Relaxed structures: Fd-3m La2Sn2O7(100) on Pbca ZnAs(100)

1 cell of La2Sn2O7(100) on 1 of ZnAs(100), with [01-1] along [010]; the film is strained by −0.5% and −4.7% in the plane and +2.5% along its normal. The learned potential PET-MAD placed the film on the substrate, for up to three pairs of terminations. DFT then relaxed up to 6 Å on each side of the interface, with the rest of the substrate held and the rest of the film rigid, and the same atoms of each slab alone.

The interface (32 As, 14 La, 49 O, 14 Sn and 32 Zn atoms), relaxed in r2SCAN+rVV10:
141
Lattice="7.2148 0 0 0 7.5307 0 0 0 57.6" pbc="T T F"
As 6.649 0.799 6.886
As 4.177 4.56 6.882
Zn 0.923 2.309 7.985
Zn 2.693 6.079 7.977
Zn 4.716 1.163 8.296
Zn 6.116 4.926 8.286
As 3.153 3.084 8.558
As 0.464 6.848 8.559
As 6.699 3.058 9.942
As 4.129 6.817 9.941
Zn 0.83 0.99 10.568
Zn 2.783 4.752 10.565
Zn 4.444 2.757 10.898
Zn 6.385 6.522 10.896
As 3.075 0.784 11.532
As 0.539 4.55 11.532
As 6.681 0.765 12.771
As 4.141 4.53 12.771
Zn 0.836 2.761 13.328
Zn 2.771 6.526 13.328
Zn 4.444 1.005 13.769
Zn 6.379 4.77 13.769
As 3.074 3.001 14.326
As 0.534 6.766 14.326
As 6.681 3.001 15.602
As 4.141 6.766 15.602
Zn 0.836 1.005 16.159
Zn 2.771 4.77 16.159
Zn 4.444 2.761 16.599
Zn 6.379 6.526 16.599
As 3.074 0.765 17.156
As 0.534 4.53 17.156
As 6.681 0.765 18.432
As 4.141 4.53 18.432
Zn 0.836 2.761 18.989
Zn 2.771 6.526 18.989
Zn 4.444 1.005 19.43
Zn 6.379 4.77 19.43
As 3.074 3.001 19.986
As 0.534 6.766 19.986
As 6.681 3.001 21.263
As 4.141 6.766 21.263
Zn 0.836 1.005 21.82
Zn 2.771 4.77 21.82
Zn 4.444 2.761 22.26
Zn 6.379 6.526 22.26
As 3.074 0.765 22.817
As 0.534 4.53 22.817
As 6.7 0.741 24.088
As 4.121 4.569 24.054
Zn 0.759 2.775 24.646
Zn 2.761 6.541 24.733
Zn 4.434 0.96 25.048
Zn 6.342 4.83 25.077
As 3.014 3.055 25.559
As 0.51 6.752 25.688
As 6.764 3.126 26.925
As 4.205 6.679 27.055
Zn 4.503 2.575 27.43
Zn 2.462 4.94 27.35
Zn 0.151 0.844 27.465
As 3.196 0.877 28.451
Zn 6.276 6.109 28.567
As 0.604 4.311 28.779
O 6.538 0.39 29.183
Sn 4.779 0.701 30.571
La 1.085 1.297 30.737
O 4.606 6.463 31.363
O 3.337 1.565 31.711
O 1.22 6.825 31.652
O 6.229 1.196 31.842
O 5.669 4.057 32.189
O 1.189 2.866 32.509
La 6.523 6.048 32.856
La 2.899 6.367 33.142
Sn 6.499 2.667 33.323
Sn 2.964 2.574 33.417
O 4.726 2.532 34.341
O 2.647 0.937 34.505
O 2.693 4.255 34.48
O 4.811 6.378 34.466
O 6.944 1.117 34.571
O 6.905 4.176 34.65
O 1.2 6.358 35.097
Sn 1.18 0.692 35.941
La 4.855 0.662 35.928
La 4.826 4.538 35.945
Sn 1.192 4.514 35.963
O 1.2 2.604 36.802
O 2.686 0.38 37.319
O 6.945 0.389 37.332
O 4.809 2.605 37.273
O 2.674 4.817 37.331
O 6.934 4.83 37.321
O 4.808 6.37 37.773
La 3.005 2.607 38.679
La 6.612 2.603 38.68
Sn 3.005 6.371 38.68
Sn 6.613 6.37 38.68
O 1.202 6.371 39.588
O 3.336 0.391 40.029
O 6.292 0.379 40.04
O 3.325 4.831 40.04
O 6.282 4.817 40.028
O 1.201 2.604 40.086
O 4.81 2.604 40.557
La 1.203 0.722 41.421
Sn 4.808 0.722 41.422
La 1.201 4.487 41.421
Sn 4.809 4.487 41.421
O 4.807 6.369 42.286
O 3.326 1.064 42.805
O 6.282 1.052 42.814
O 6.293 4.145 42.803
O 3.337 4.154 42.815
O 1.202 6.37 42.757
O 1.201 2.605 43.257
Sn 3.027 2.614 44.15
Sn 6.584 2.617 44.131
La 3.056 6.305 44.202
La 6.553 6.363 44.157
O 4.811 2.607 45.065
O 2.576 4.164 45.385
O 6.859 4.212 45.392
O 2.808 1.075 45.617
O 6.883 1.06 45.575
O 4.823 6.42 45.694
O 1.241 6.443 45.943
Sn 1.106 4.511 46.733
Sn 1.238 0.753 46.777
La 4.85 0.893 47.003
La 5.015 4.585 47.239
O 1.005 2.584 47.573
O 2.655 4.766 48.016
O 7.011 5.107 48.091
O 4.235 2.581 48.463
O 4.475 6.756 48.623
O 1.754 0.372 48.742
Sn 2.717 6.261 49.333
La 2.36 2.913 49.501
O 2.487 4.938 50.716

The strained slab of Fd-3m La2Sn2O7(100) alone (14 La, 49 O and 14 Sn atoms), relaxed in r2SCAN+rVV10:
77
Lattice="7.2148 0 0 0 7.5307 0 0 0 34.56" pbc="T T F"
O 6.145 1.131 6.589
La 0.943 1.265 7.846
Sn 4.887 0.862 8.009
O 3.306 1.843 8.658
O 4.458 6.627 8.717
O 1.19 6.868 8.843
O 6.313 1.077 9.363
O 5.744 4.025 9.384
O 1.187 2.822 9.689
La 6.469 6.042 10.065
La 2.816 6.328 10.414
Sn 2.955 2.564 10.579
Sn 6.548 2.682 10.611
O 4.709 2.529 11.518
O 2.633 0.929 11.676
O 2.663 4.211 11.715
O 4.779 6.356 11.712
O 6.905 4.213 11.897
O 6.939 1.208 11.955
O 1.207 6.364 12.373
Sn 1.204 0.698 13.207
La 4.868 0.662 13.161
Sn 1.198 4.509 13.222
La 4.82 4.535 13.195
O 1.213 2.604 14.056
O 4.821 2.604 14.527
O 2.698 0.379 14.573
O 6.957 0.388 14.586
O 2.687 4.817 14.585
O 6.946 4.829 14.576
O 4.821 6.37 15.028
La 3.017 2.606 15.934
La 6.624 2.602 15.934
Sn 3.017 6.37 15.934
Sn 6.625 6.369 15.935
O 1.214 6.371 16.843
O 3.349 0.391 17.283
O 6.305 0.379 17.294
O 1.214 2.604 17.34
O 3.338 4.831 17.295
O 6.294 4.817 17.282
O 4.823 2.604 17.811
La 1.216 0.722 18.675
Sn 4.821 0.721 18.676
La 1.214 4.487 18.676
Sn 4.822 4.486 18.676
O 4.82 6.369 19.54
O 1.214 6.369 20.011
O 3.339 1.064 20.059
O 6.294 1.052 20.069
O 6.306 4.145 20.057
O 3.35 4.154 20.07
O 1.213 2.604 20.511
Sn 3.04 2.614 21.404
Sn 6.597 2.617 21.385
La 6.566 6.363 21.412
La 3.069 6.305 21.456
O 4.824 2.606 22.319
O 2.588 4.163 22.639
O 6.872 4.211 22.646
O 6.896 1.06 22.829
O 2.821 1.075 22.871
O 4.835 6.42 22.948
O 1.254 6.443 23.198
Sn 1.251 0.752 24.032
Sn 1.118 4.51 23.987
La 4.862 0.893 24.258
La 5.028 4.584 24.493
O 1.017 2.583 24.828
O 2.668 4.766 25.27
O 7.023 5.106 25.346
O 4.248 2.58 25.717
O 4.487 6.755 25.878
O 1.767 0.372 25.996
Sn 2.73 6.261 26.587
La 2.373 2.913 26.755
O 2.5 4.938 27.97

The interface (32 As, 14 La, 49 O, 14 Sn and 32 Zn atoms), relaxed in r2SCAN+rVV10:
141
Lattice="7.2148 0 0 0 7.5307 0 0 0 57.6" pbc="T T F"
As 6.649 0.799 6.631
As 4.177 4.56 6.627
Zn 0.923 2.309 7.731
Zn 2.693 6.079 7.723
Zn 4.716 1.163 8.042
Zn 6.116 4.926 8.032
As 3.153 3.084 8.303
As 0.464 6.848 8.304
As 6.699 3.058 9.688
As 4.129 6.817 9.687
Zn 0.83 0.99 10.314
Zn 2.783 4.752 10.311
Zn 4.444 2.757 10.644
Zn 6.385 6.522 10.641
As 3.075 0.784 11.278
As 0.539 4.55 11.277
As 6.681 0.765 12.517
As 4.141 4.53 12.517
Zn 0.836 2.761 13.074
Zn 2.771 6.526 13.074
Zn 4.444 1.005 13.514
Zn 6.379 4.77 13.514
As 3.074 3.001 14.071
As 0.534 6.766 14.071
As 6.681 3.001 15.347
As 4.141 6.766 15.347
Zn 0.836 1.005 15.904
Zn 2.771 4.77 15.904
Zn 4.444 2.761 16.345
Zn 6.379 6.526 16.345
As 3.074 0.765 16.901
As 0.534 4.53 16.901
As 6.681 0.765 18.178
As 4.141 4.53 18.178
Zn 0.836 2.761 18.735
Zn 2.771 6.526 18.735
Zn 4.444 1.005 19.175
Zn 6.379 4.77 19.175
As 3.074 3.001 19.732
As 0.534 6.766 19.732
As 6.681 3.001 21.008
As 4.141 6.766 21.008
Zn 0.836 1.005 21.565
Zn 2.771 4.77 21.565
Zn 4.444 2.761 22.006
Zn 6.379 6.526 22.006
As 3.074 0.765 22.563
As 0.534 4.53 22.563
As 6.684 0.767 23.827
As 4.13 4.53 23.828
Zn 0.858 2.753 24.416
Zn 2.82 6.54 24.396
Zn 6.382 4.73 24.787
Zn 4.464 1.006 24.857
As 3.115 2.99 25.41
As 0.568 6.78 25.362
As 6.642 2.999 26.693
As 4.029 6.876 26.802
Zn 1.053 1.165 27.005
Zn 2.867 4.752 27.117
Zn 6.283 6.407 27.377
Zn 4.504 2.683 27.954
As 0.582 4.678 28.035
As 2.962 0.814 28.412
O 4.593 3.769 29.554
O 0.484 3.937 29.654
La 2.536 3.081 30.851
Sn 6.048 3.828 30.942
O 6.043 5.521 31.99
O 0.317 3.043 32.089
O 2.488 4.954 32.06
O 4.636 3.008 32.197
O 2.513 1.388 32.673
Sn 0.615 1.532 33.539
La 0.708 5.298 33.463
La 4.204 5.343 33.489
Sn 4.233 1.64 33.682
O 6.033 1.575 34.575
O 0.997 3.102 34.845
O 3.924 7.495 34.849
O 3.914 3.185 34.916
O 6.069 5.303 34.913
O 0.962 7.485 34.881
O 2.433 5.318 35.464
Sn 2.428 3.45 36.297
La 6.067 3.467 36.291
Sn 2.435 7.186 36.291
La 6.06 7.173 36.274
O 2.436 1.551 37.147
O 6.045 1.55 37.618
O 0.966 3.766 37.677
O 3.922 3.775 37.664
O 0.955 6.856 37.666
O 3.911 6.868 37.676
O 6.045 5.316 38.118
La 4.241 1.548 39.025
La 0.633 1.552 39.025
Sn 0.634 5.316 39.026
Sn 4.241 5.315 39.025
O 2.438 5.314 39.933
O 2.437 1.551 40.431
O 0.314 3.776 40.385
O 4.573 3.764 40.374
O 0.303 6.868 40.373
O 4.562 6.855 40.385
O 6.047 1.551 40.902
La 2.439 3.433 41.766
Sn 6.045 3.433 41.767
La 2.438 7.199 41.767
Sn 6.046 7.199 41.766
O 6.044 5.316 42.631
O 0.315 0.01 43.148
O 4.563 3.091 43.15
O 2.438 5.316 43.102
O 4.574 0.001 43.16
O 0.303 3.103 43.159
O 2.437 1.55 43.602
Sn 4.283 1.55 44.465
Sn 0.62 1.552 44.509
La 0.594 5.316 44.54
La 4.273 5.315 44.507
O 6.053 1.55 45.391
O 3.957 3.111 45.784
O 3.958 7.521 45.787
O 0.918 0.003 45.923
O 0.916 3.1 45.926
O 6.02 5.317 45.933
O 2.305 5.317 46.407
Sn 2.509 3.367 47.12
Sn 2.508 7.267 47.121
La 5.98 3.413 47.424
La 5.978 7.223 47.42
O 2.27 1.552 48.059
O 3.763 3.864 48.542
O 3.758 6.769 48.546
O 5.698 1.55 48.664
O 6.194 5.318 48.806
Sn 4.531 5.317 50.011
La 4.021 1.552 50.204
O 4.491 3.649 51.031
O 4.493 6.98 51.041

The strained slab of Fd-3m La2Sn2O7(100) alone (14 La, 49 O and 14 Sn atoms), relaxed in r2SCAN+rVV10:
77
Lattice="7.2148 0 0 0 7.5307 0 0 0 34.56" pbc="T T F"
O 0.464 3.678 6.622
O 4.451 3.681 6.623
La 2.458 3.144 7.521
Sn 6.065 3.728 7.699
O 6.066 5.405 8.888
O 2.458 4.954 8.991
O 0.257 2.939 9.166
O 4.66 2.937 9.164
O 2.458 1.322 9.588
La 0.687 5.223 10.307
La 4.23 5.223 10.306
Sn 0.722 1.635 10.569
Sn 4.195 1.634 10.569
O 6.065 1.396 11.308
O 0.98 7.506 11.732
O 3.935 7.506 11.732
O 6.066 5.287 11.841
O 0.981 3.123 11.874
O 3.938 3.122 11.873
O 2.458 5.32 12.375
La 6.064 7.163 13.149
Sn 2.46 3.474 13.238
La 6.068 3.481 13.218
Sn 2.457 7.183 13.179
O 2.457 1.551 14.054
O 6.066 1.551 14.525
O 0.987 3.767 14.584
O 3.943 3.776 14.571
O 0.976 6.856 14.574
O 3.931 6.869 14.583
O 6.065 5.316 15.026
La 4.262 1.549 15.932
La 0.654 1.553 15.932
Sn 0.655 5.316 15.933
Sn 4.262 5.315 15.932
O 2.459 5.315 16.84
O 2.458 1.551 17.338
O 0.334 3.776 17.292
O 4.594 3.764 17.281
O 0.324 6.869 17.28
O 4.582 6.855 17.293
O 6.067 1.551 17.809
La 2.46 3.433 18.673
Sn 6.066 3.434 18.674
La 2.459 7.199 18.674
Sn 6.066 7.199 18.674
O 6.064 5.317 19.538
O 2.459 5.316 20.009
O 0.335 0.01 20.055
O 4.594 0.001 20.068
O 0.324 3.103 20.067
O 4.583 3.091 20.057
O 2.458 1.551 20.509
Sn 4.304 1.55 21.372
Sn 0.641 1.553 21.416
La 0.615 5.316 21.447
La 4.293 5.315 21.414
O 6.074 1.551 22.298
O 3.978 3.111 22.691
O 3.979 7.522 22.694
O 0.939 0.003 22.83
O 0.937 3.1 22.833
O 6.041 5.318 22.84
O 2.325 5.317 23.314
Sn 2.53 3.367 24.027
Sn 2.529 7.267 24.029
La 6.001 3.414 24.331
La 5.999 7.223 24.327
O 2.291 1.553 24.966
O 3.784 3.864 25.45
O 3.779 6.769 25.454
O 5.719 1.55 25.572
O 6.215 5.319 25.713
Sn 4.551 5.318 26.919
La 4.041 1.553 27.111
O 4.512 3.65 27.938
O 4.514 6.98 27.948

The interface (32 As, 14 La, 49 O, 14 Sn and 32 Zn atoms), relaxed in r2SCAN+rVV10:
141
Lattice="7.2148 0 0 0 7.5307 0 0 0 56" pbc="T T F"
As 6.649 0.799 6.807
As 4.177 4.56 6.803
Zn 0.923 2.309 7.907
Zn 2.693 6.079 7.899
Zn 4.716 1.163 8.218
Zn 6.116 4.926 8.208
As 3.153 3.084 8.479
As 0.464 6.848 8.48
As 6.699 3.058 9.863
As 4.129 6.817 9.863
Zn 0.83 0.99 10.489
Zn 2.783 4.752 10.486
Zn 4.444 2.757 10.819
Zn 6.385 6.522 10.817
As 3.075 0.784 11.454
As 0.539 4.55 11.453
As 6.681 0.765 12.693
As 4.141 4.53 12.693
Zn 0.836 2.761 13.25
Zn 2.771 6.526 13.25
Zn 4.444 1.005 13.69
Zn 6.379 4.77 13.69
As 3.074 3.001 14.247
As 0.534 6.766 14.247
As 6.681 3.001 15.523
As 4.141 6.766 15.523
Zn 0.836 1.005 16.08
Zn 2.771 4.77 16.08
Zn 4.444 2.761 16.52
Zn 6.379 6.526 16.52
As 3.074 0.765 17.078
As 0.534 4.53 17.078
As 6.681 0.765 18.354
As 4.141 4.53 18.354
Zn 0.836 2.761 18.911
Zn 2.771 6.526 18.911
Zn 4.444 1.005 19.351
Zn 6.379 4.77 19.351
As 3.074 3.001 19.908
As 0.534 6.766 19.908
As 6.681 3.001 21.184
As 4.141 6.766 21.184
Zn 0.836 1.005 21.741
Zn 2.771 4.77 21.741
Zn 4.444 2.761 22.181
Zn 6.379 6.526 22.181
As 3.074 0.765 22.738
As 0.534 4.53 22.738
As 6.678 0.752 23.964
As 4.131 4.564 23.967
Zn 0.677 2.788 24.616
Zn 2.779 6.521 24.644
Zn 4.447 0.949 24.983
Zn 6.332 4.773 25.035
As 2.988 3.079 25.476
As 0.517 6.77 25.563
As 6.796 3.265 27.035
As 4.252 6.814 27.012
Zn 0.816 1.15 27.083
Zn 4.599 2.477 27.23
Zn 2.594 4.907 27.256
Zn 6.631 6.052 27.973
As 2.966 1.013 28.223
As 1.17 4.798 29.221
O 2.118 5.687 30.463
Sn 2.35 0.158 30.569
La 5.854 3.114 30.594
O 5.779 5.176 31.367
O 0.744 0.347 31.597
O 3.785 3.115 31.663
O 0.621 3.332 31.753
O 3.716 0.045 31.894
O 5.845 1.641 32.366
La 4.045 5.303 32.887
La 0.283 5.514 32.911
Sn 4.036 1.704 33.15
Sn 0.447 1.791 33.119
O 2.227 1.732 34.008
O 2.181 5.472 34.239
O 0.12 0.161 34.368
O 0.11 3.32 34.435
O 4.332 3.293 34.424
O 4.321 0.163 34.455
O 5.819 5.489 34.834
La 2.231 7.334 35.735
La 2.212 3.648 35.766
Sn 5.83 3.622 35.781
Sn 5.837 7.364 35.759
O 5.831 1.725 36.619
O 2.225 1.725 37.091
O 0.102 3.949 37.136
O 4.361 3.94 37.149
O 0.09 7.042 37.148
O 4.35 7.03 37.139
O 2.224 5.49 37.591
La 0.421 1.722 38.497
La 4.028 1.726 38.497
Sn 0.421 5.489 38.497
Sn 4.029 5.49 38.498
O 5.833 5.488 39.405
O 0.753 3.938 39.846
O 3.698 7.042 39.845
O 5.832 1.725 39.904
O 3.708 3.95 39.857
O 0.742 7.029 39.858
O 2.227 1.725 40.374
Sn 2.225 3.607 41.239
La 5.834 3.607 41.238
Sn 2.225 7.373 41.239
La 5.832 7.373 41.239
O 2.224 5.49 42.103
O 0.754 0.175 42.633
O 3.709 0.184 42.62
O 0.742 3.265 42.622
O 3.698 3.277 42.632
O 5.833 5.49 42.574
O 5.832 1.724 43.074
Sn 0.445 1.723 43.987
Sn 4.015 1.726 44.003
La 0.465 5.489 44.029
La 3.983 5.49 44.036
O 2.227 1.726 44.93
O 0.109 0.139 45.249
O 0.109 3.311 45.243
O 4.331 0.121 45.268
O 4.333 3.329 45.27
O 2.218 5.489 45.526
O 5.842 5.491 45.795
Sn 5.843 3.62 46.606
Sn 5.838 7.362 46.606
La 2.194 3.574 46.981
La 2.188 7.4 46.98
O 5.684 1.726 47.251
O 0.064 3.716 48.019
O 0.057 7.259 48.022
O 4.44 3.936 48.079
O 4.438 7.058 48.084
O 1.935 1.72 48.362
O 2.145 5.491 48.631
La 7.094 1.717 49.095
Sn 4.002 5.494 49.201

The strained slab of Fd-3m La2Sn2O7(100) alone (14 La, 49 O and 14 Sn atoms), relaxed in r2SCAN+rVV10:
77
Lattice="7.2148 0 0 0 7.5307 0 0 0 32" pbc="T T F"
La 5.823 3.1 6.749
Sn 2.219 7.281 6.882
O 2.223 5.39 7.1
O 5.828 5.149 7.489
O 0.599 0.291 7.723
O 3.841 0.306 7.708
O 0.587 3.216 7.875
O 3.85 3.223 7.88
O 5.826 1.656 8.547
La 0.353 5.348 9.008
La 4.091 5.355 9.01
Sn 0.423 1.742 9.275
Sn 4.014 1.745 9.276
O 2.219 1.676 10.121
O 2.221 5.457 10.394
O 0.122 0.125 10.512
O 4.315 0.125 10.509
O 0.122 3.286 10.584
O 4.318 3.287 10.586
O 5.827 5.465 10.999
La 2.222 3.637 11.908
Sn 5.829 3.608 11.92
La 2.217 7.306 11.868
Sn 5.825 7.339 11.878
O 5.825 1.704 12.753
O 2.22 1.704 13.224
O 0.096 3.928 13.27
O 4.355 3.919 13.283
O 0.085 7.021 13.281
O 4.344 7.009 13.272
O 2.219 5.469 13.724
La 0.415 1.701 14.63
La 4.022 1.705 14.631
Sn 0.415 5.468 14.63
Sn 4.023 5.469 14.631
O 5.827 5.468 15.539
O 5.826 1.704 16.037
O 0.747 3.917 15.979
O 3.703 3.929 15.991
O 0.736 7.008 15.991
O 3.692 7.021 15.979
O 2.221 1.704 16.507
Sn 2.219 3.587 17.372
La 5.828 3.586 17.371
Sn 2.22 7.352 17.372
La 5.827 7.352 17.372
O 2.218 5.469 18.236
O 5.827 5.469 18.707
O 0.748 0.154 18.766
O 3.704 0.163 18.753
O 0.737 3.244 18.756
O 3.692 3.256 18.765
O 5.826 1.704 19.207
Sn 0.44 1.702 20.12
Sn 4.009 1.705 20.137
La 0.459 5.468 20.162
La 3.977 5.469 20.169
O 2.222 1.705 21.063
O 0.104 0.118 21.383
O 4.325 0.1 21.401
O 0.104 3.29 21.377
O 4.327 3.308 21.404
O 2.212 5.468 21.659
O 5.837 5.47 21.929
Sn 5.837 3.599 22.739
Sn 5.832 7.341 22.739
La 2.189 3.553 23.114
La 2.182 7.379 23.113
O 5.678 1.705 23.385
O 0.058 3.695 24.152
O 4.435 3.915 24.212
O 4.432 7.037 24.217
O 0.052 7.238 24.156
O 1.929 1.699 24.495
O 2.139 5.47 24.764
La 7.088 1.696 25.228
Sn 3.997 5.473 25.334
